Relaxed surfaces of UCoGa (P-62m)

Miller indices refer to the conventional cell with roughly a = 6.6 Å, c = 3.9 Å. A slab's termination, or an adsorbate's site, needn't be the most stable one. Unless it was free, the lattice is the bulk crystal's, which may come from another functional.

A (11-21) slab (15 Co, 15 Ga and 15 U atoms, net moment 27 μB), relaxed in r2SCAN with the first 15 atoms held:
45
Lattice="7.7089 0 0 -0.8474 7.6621 0 0 0 26.9025" pbc="T T F"
U 6.075 3.107 11.404
U 2.42 6.38 11.404
Co 3.854 1.435 11.589
Co 1.002 3.989 11.589
Ga 5.19 5.795 12.779
Co 0 0 12.856
U 3.223 3.599 13.225
Ga 2.341 0.594 13.529
Ga 0.333 2.392 13.529
U 5.272 0.956 13.939
U 0.371 5.345 13.939
Co 5.859 3.673 14.124
Co 3.007 6.227 14.124
Ga 0.333 0.372 15.313
Co 2.005 2.239 15.391
Ga 1.152 1.286 7.699
Co 2.694 3.009 8.06
U 6.093 6.804 8.272
Ga 5.132 3.747 8.39
Ga 3.161 5.512 8.39
U 4.065 0.915 8.788
U 0.463 4.141 8.788
Co 6.687 1.749 9.047
Co 1.003 6.839 9.047
Ga 3.207 3.581 10.325
Co 4.865 5.433 10.318
U 1.224 1.367 10.662
Ga 6.019 0.171 10.988
Ga -0.492 6.001 10.988
U 5.223 5.833 15.756
Ga 4.335 2.813 16.062
Ga 2.319 4.618 16.062
U 7.264 3.21 16.452
U 2.392 7.573 16.452
Co 5.888 0.796 16.702
Co 0.144 5.94 16.702
Co 4.064 4.538 17.846
Ga 2.352 2.626 17.917
U 0.381 0.425 18.204
Co 3.073 0.368 18.729
Co 0.028 3.095 18.729
Ga 6.298 5.112 18.72
Ga 4.388 6.821 18.72
U 5.176 2.19 18.953
U 1.607 5.385 18.953

A (20-21) slab (30 Co, 30 Ga and 30 U atoms, net moment 54.6 μB), relaxed in r2SCAN:
90
Lattice="6.6312 0 0 0 19.4725 0 0 0 27.0136" pbc="T T F"
Ga 1.464 17.798 7.825
U 1.474 14.854 8.643
Ga 5.776 17.03 8.642
U 4.93 5.179 8.696
Ga 2.587 7.268 8.699
U 3.859 0.02 8.807
Ga 5.952 2.295 8.929
U 0.654 9.722 8.855
Ga 2.575 12.078 8.876
Co 3.51 2.956 8.968
Co 2.856 9.582 9.014
Co 0.123 12.606 8.958
Co 3.266 16.649 9.144
Co 0.057 19.259 9.112
U 4.675 14.356 9.21
U 1.426 4.634 9.29
Co 0.18 6.756 9.378
Ga 1.574 1.595 9.937
Ga 4.811 11.256 9.857
U 4.75 8.245 10.791
Co 6.573 15.674 10.826
U 1.356 18.052 10.841
Co 3.346 5.973 10.89
Ga 5.805 0.817 11.149
Co 0.051 3.154 11.245
U 3.808 3.2 11.245
Ga 2.497 10.56 11.202
U 0.444 12.898 11.223
Co 3.348 12.881 11.197
Ga 2.518 15.298 11.271
Ga 5.87 5.545 11.39
U 4.679 17.545 11.438
Co 3.28 0.373 11.503
Co 6.551 10.066 11.464
U 1.45 7.793 11.55
Ga 4.843 14.501 12.327
Ga 1.561 4.766 12.405
U 4.665 11.457 13.142
U 1.38 1.727 13.161
Co 3.293 9.11 13.191
Co 6.621 18.867 13.166
Co 3.305 16.098 13.438
Ga 5.846 3.954 13.49
Ga 2.513 13.708 13.456
U 0.459 16.089 13.452
Ga 2.53 18.48 13.523
U 3.774 6.345 13.562
Co 6.621 6.336 13.575
Ga 5.829 8.726 13.558
Co 3.305 3.567 13.848
Co 6.609 13.324 13.823
U 4.696 1.234 13.853
U 1.349 10.978 13.871
Ga 4.876 17.668 14.608
Ga 1.528 7.933 14.687
Co 6.596 2.589 15.511
Co 3.235 12.368 15.549
U 4.765 14.641 15.464
U 1.363 4.889 15.576
Ga 2.554 16.889 15.623
Ga 5.833 7.136 15.742
U 3.76 9.536 15.791
Co 0.032 9.553 15.817
Ga 5.812 11.874 15.812
U 0.492 19.235 15.768
Co 3.366 19.28 15.769
Ga 2.489 2.144 15.865
Co 0.03 16.461 16.124
U 4.672 4.382 16.173
Co 3.257 6.76 16.188
U 1.434 14.189 16.223
Ga 4.889 1.366 17.077
Ga 1.495 11.179 17.157
Co 3.495 15.678 17.635
U 4.742 17.8 17.723
U 1.359 8.078 17.803
Co 3.373 3.175 17.901
Co 6.581 5.785 17.87
Co 0.194 0.005 18.045
Co 6.172 12.853 17.999
Ga 2.636 0.666 18.085
Co 3.439 9.828 18.055
Ga 5.891 10.357 18.138
U 0.543 2.942 18.207
U 3.97 12.713 18.159
Ga 5.903 15.166 18.315
U 1.615 17.255 18.317
Ga 2.46 5.404 18.372
U 4.79 7.58 18.37
Ga 4.78 4.636 19.189

A (10-10) slab (6 Co, 6 Ga and 6 U atoms, net moment 11.6 μB), relaxed in r2SCAN with the first 7 atoms held:
18
Lattice="3.9311 0 0 0 6.6312 0 0 0 25.5574" pbc="T T F"
Ga 1.966 0.778 10.757
Co 0 0 12.105
U 0 2.833 12.105
Ga 1.966 5.074 12.105
Ga 1.966 0.778 13.453
Co 1.966 3.316 14.019
U 0 5.215 14.558
Ga 1.966 4.096 7.666
Co 1.966 6.382 8.52
U 0 1.786 8.772
U 0 5.209 9.642
Co 1.966 3.28 10.175
U 0 1.864 15.415
Co 1.966 6.549 15.988
Ga 1.966 4.078 16.487
Co 0 3.032 17.401
Ga 1.966 1.751 17.89
U 0 6.031 17.867

A (11-20) slab (12 Co, 12 Ga and 12 U atoms, net moment 22.1 μB), relaxed in r2SCAN with the first 13 atoms held:
36
Lattice="3.9311 0 0 0 11.4856 0 0 0 27.7018" pbc="T T F"
Co 0 0 11.804
Co 1.966 3.829 11.804
Co 1.966 7.657 11.804
U 0 5.743 12.287
U 0 2.453 13.22
U 0 9.032 13.22
Ga 1.966 0 13.361
Ga 1.966 4.395 14.341
Ga 1.966 7.091 14.341
Co 1.966 1.914 15.12
Co 0 5.743 15.12
Co 1.966 9.571 15.12
U 0 0 15.603
Ga 1.966 4.452 7.749
Ga 1.966 7.034 7.749
Co 1.966 2.038 8.617
Co 0 5.743 8.649
Co 1.966 9.447 8.617
U 0 0 8.872
U 0 3.285 9.848
U 0 8.201 9.848
Ga 1.966 5.743 10.121
Ga 1.966 1.342 11.007
Ga 1.966 10.143 11.007
U 0 3.312 16.537
U 0 8.174 16.537
Ga 1.966 5.743 16.674
Ga 1.966 1.363 17.648
Ga 1.966 10.122 17.648
Co 0 0 18.356
Co 1.966 3.828 18.449
Co 1.966 7.658 18.449
U 0 5.743 18.898
U 0 2.369 19.782
U 0 9.117 19.782
Ga 1.966 0 19.982

A (21-31) slab (18 Co, 18 Ga and 18 U atoms, net moment 33.9 μB), relaxed in r2SCAN with the first 20 atoms held:
54
Lattice="7.7089 0 0 1.1573 10.22 0 0 0 26.2673" pbc="T T F"
U 5.272 1.195 10.957
U 5.228 6.375 11.51
Co 5.012 9.144 11.728
U 2.376 8.244 11.768
Co 2.005 2.797 12.045
Ga 2.337 5.282 12.103
Ga 0.333 0.969 12.433
Co 7.864 6.67 12.362
Ga 4.346 3.539 12.549
U 7.277 3.992 12.857
U 7.232 9.173 13.41
Co 5.859 1.722 13.629
U 3.223 0.821 13.669
Co 4.009 5.594 13.945
Ga 4.342 8.079 14.003
Ga 2.337 3.767 14.333
Co 2.16 9.467 14.262
Ga 6.351 6.336 14.449
U 1.573 6.789 14.757
U 0.371 1.75 15.311
U 1.352 0.817 7.876
Co 0.851 3.081 7.925
U 6.158 2.62 8.008
Ga 7.267 9.859 8.209
Co 6.419 7.537 8.538
Ga 5.129 5.568 8.584
Ga 1.459 8.136 8.682
Co 4.043 1.195 8.781
U 4.542 8.607 8.911
U 3.2 3.621 9.608
U 8.089 5.424 9.777
Co 2.93 6.295 9.803
Co 1.234 10.203 10.148
Ga 0.326 2.473 10.276
Co 5.871 3.91 10.473
Ga 7.247 8.438 10.603
Ga 2.381 0.704 10.677
U 5.269 3.605 15.548
Co 7.915 4.558 15.574
Co 6.062 8.396 15.822
Ga 5.163 0.648 15.854
Co 3 2.003 16.223
Ga 4.371 6.585 16.275
Ga 8.404 9.162 16.398
U 3.636 9.522 16.744
Co 2.065 7.124 17.008
U 2.446 4.513 17.137
Co 6.889 1.174 17.53
U 7.152 6.481 17.456
Co 5.119 4.645 17.654
Ga 7.289 3.538 17.951
Ga 6.504 9.438 18.093
Ga 1.418 1.797 18.269
U 4.562 2.118 18.474
